Relaxed structures from a DFT study of the gas-phase silylation Co(CH2CHCH2)(CO)3 + Si2H6 → Co(SiH3)(CO)3 + SiH3CH2CHCH2

They can include metastable forms and fragments. Learned potentials proposed many of the starting structures.

A free molecule (3 C, 1 Co, 3 H, 3 O and 1 Si atoms, singlet), relaxed in ωB97X-D3(BJ):
11
pbc="F F F"
Co -0.24 -0.005 -0.655
C -0.801 -0.031 -2.36
O -1.157 -0.047 -3.441
C -1.809 0.25 0.138
O -2.82 0.414 0.639
C 1.506 -0.246 -0.926
O 2.624 -0.398 -1.082
Si 0.515 0.018 1.535
H -0.522 0.249 2.578
H 1.544 1.082 1.718
H 1.162 -1.286 1.858

A free molecule (3 C, 8 H and 1 Si atoms, singlet), relaxed in ωB97X-D3(BJ):
12
pbc="F F F"
C -0.228 -0.771 -1.877
H -0.111 -1.7 -2.443
H -0.089 0.169 -2.423
C -0.531 -0.782 -0.577
H -0.655 -1.751 -0.073
C -0.669 0.433 0.297
H -1.556 0.35 0.947
H -0.789 1.345 -0.311
Si 0.847 0.638 1.392
H 1.079 -0.606 2.174
H 0.659 1.769 2.342
H 2.044 0.906 0.554

The products' complex (6 C, 1 Co, 11 H, 3 O and 2 Si atoms, singlet), relaxed in ωB97X-D3(BJ):
23
pbc="F F F"
Co 1.003 0.285 0.407
C -0.012 1.706 -0.721
H -0.34 2.549 -0.105
H 0.609 1.971 -1.579
C -0.756 0.522 -0.724
H -0.673 -0.127 -1.603
C -2.065 0.357 0.022
H -2.893 0.542 -0.685
H -2.164 1.118 0.814
C 1.075 -1.421 0.869
O 1.177 -2.515 1.186
C 0.329 0.902 1.976
O -0.072 1.29 2.967
C 2.572 1.134 0.449
O 3.573 1.683 0.464
Si 1.883 -0.643 -1.495
H 1.855 0.363 -2.594
H 1.101 -1.818 -1.972
H 3.292 -1.103 -1.346
Si -2.318 -1.349 0.767
H -1.603 -1.473 2.063
H -1.805 -2.384 -0.169
H -3.766 -1.589 1.009
